Relaxed structures from a DFT study of these cases:
- solid Co(C6H10)(C5H5) (C6H10 has SMILES C=C(C)C(=C)C); molecular crystal, 4 formula units per primitive cell
- gaseous Co(C6H10)(C5H5) (C6H10 has SMILES C=C(C)C(=C)C); 4 formula units per primitive cell

They can include metastable forms, forms that only their symmetry keeps from distorting, and reference structures, such as a clean host or a free molecule. Many lattices were held, and may come from another functional.

The crystal (Co(C6H10)(C5H5)), relaxed in rev-vdW-DF2 with the lattice free:
{"group": "P2_1/c", "cell": {"a": 11.314, "b": 7.443, "c": 11.233, "beta": 100.96}, "sites": [["C", "4e", 0.0258, 0.1583, 0.155], ["C", "4e", 0.1133, 0.0834, 0.2607], ["C", "4e", 0.1259, 0.1607, 0.3797], ["C", "4e", 0.1988, 0.5566, 0.75], ["C", "4e", 0.2099, 0.6411, 0.631], ["C", "4e", 0.2825, 0.596, 0.8601], ["C", "4e", 0.3073, 0.0673, 0.787], ["C", "4e", 0.3452, 0.1701, 0.6935], ["C", "4e", 0.3773, 0.1227, 0.9023], ["C", "4e", 0.4358, 0.2073, 0.2502], ["C", "4e", 0.4561, 0.2374, 0.3794], ["Co", "4e", 0.2806, 0.1659, 0.3167], ["H", "4e", 0.0142, 0.196, 0.6654], ["H", "4e", 0.0532, 0.134, 0.0678], ["H", "4e", 0.0641, 0.597, 0.3496], ["H", "4e", 0.0782, 0.2125, 0.8855], ["H", "4e", 0.1332, 0.0769, 0.4612], ["H", "4e", 0.1463, 0.745, 0.11], ["H", "4e", 0.19, 0.5467, 0.5544], ["H", "4e", 0.2376, 0.5355, 0.2742], ["H", "4e", 0.2524, 0.6162, 0.9462], ["H", "4e", 0.3014, 0.6942, 0.6356], ["H", "4e", 0.3094, 0.1607, 0.5964], ["H", "4e", 0.362, 0.6749, 0.8508], ["H", "4e", 0.3702, 0.0679, 0.9905], ["H", "4e", 0.4808, 0.1054, 0.2053], ["H", "4e", 0.4814, 0.6627, 0.0526]]}

A free molecule (11 C, 1 Co and 15 H atoms), relaxed in rev-vdW-DF2:
27
pbc="F F F"
H -1.899 -2.538 -1.379
H -1.488 -1.107 -2.345
H -2.439 -0.93 -0.847
H -2.339 -0.667 1.25
H -1.259 -0.547 2.664
H -1.76 -2.139 2.06
H 1.835 -1.778 -0.879
H 0.917 -1.118 -2.321
H 1.924 -1.549 1.092
H 1.128 -0.569 2.421
H 1.058 1.665 -2.493
H 2.936 1.836 -0.536
H -1.38 1.98 -1.367
H 1.622 2.141 1.818
H -1.031 2.27 1.308
C -1.607 -1.475 -1.315
C -1.47 -1.12 1.749
C 0.951 -1.239 -1.233
C 1.068 -0.936 1.391
C 0.864 1.833 -1.435
C 1.86 1.91 -0.404
C -0.429 1.998 -0.84
C 1.163 2.085 0.834
C -0.246 2.15 0.564
C -0.314 -1.338 -0.559
C -0.249 -1.173 0.871
Co 0.585 0.353 -0.069

A free molecule (11 C, 1 Co and 15 H atoms), relaxed in rev-vdW-DF2:
27
pbc="F F F"
H 2.712 -2.135 -0.215
H 1.104 -2.682 -0.73
H 1.376 -2.173 0.957
H 1.386 -0.532 2.295
H 1.208 1.235 2.451
H 2.772 0.536 1.986
H 1.131 0.626 -2.372
H 0.523 -1.101 -2.447
H 1.162 2.167 -1.117
H 0.602 2.599 0.574
H -2.179 -1.393 -1.812
H -2.556 1.292 -2.014
H -1.737 -2 0.786
H -2.226 2.342 0.465
H -1.758 0.317 2.197
C 1.629 -1.957 -0.09
C 1.679 0.435 1.861
C 0.783 -0.247 -1.812
C 0.828 1.801 -0.141
C -2.157 -0.682 -0.989
C -2.346 0.738 -1.102
C -1.92 -1.004 0.387
C -2.184 1.286 0.209
C -1.932 0.212 1.128
C 1.283 -0.552 -0.501
C 1.308 0.565 0.41
Co -0.492 0.306 -0.366

A free molecule (11 C, 1 Co and 15 H atoms), relaxed in rev-vdW-DF2:
27
pbc="F F F"
H -2.338 -0.441 2.504
H -2.66 -1.068 0.874
H -2.399 0.678 1.124
H -0.954 2.213 1.313
H 0.785 2.598 1.25
H 0.047 2.066 2.774
H 0.81 -2.266 1.224
H -0.827 -2.558 0.453
H 2.168 -0.825 1.384
H 2.439 0.901 0.832
H -1.835 -0.9 -2.104
H 0.433 -2.356 -2.39
H -1.131 1.698 -1.783
H 2.543 -0.67 -2.239
H 1.573 1.834 -1.822
C -2.075 -0.325 1.437
C 0.038 1.914 1.679
C -0.089 -1.821 0.788
C 1.718 0.094 0.997
C -0.822 -0.504 -2.105
C 0.383 -1.278 -2.259
C -0.451 0.863 -1.935
C 1.494 -0.393 -2.175
C 0.976 0.934 -1.957
C -0.603 -0.558 1.237
C 0.383 0.488 1.35
Co 0.393 -0.318 -0.452
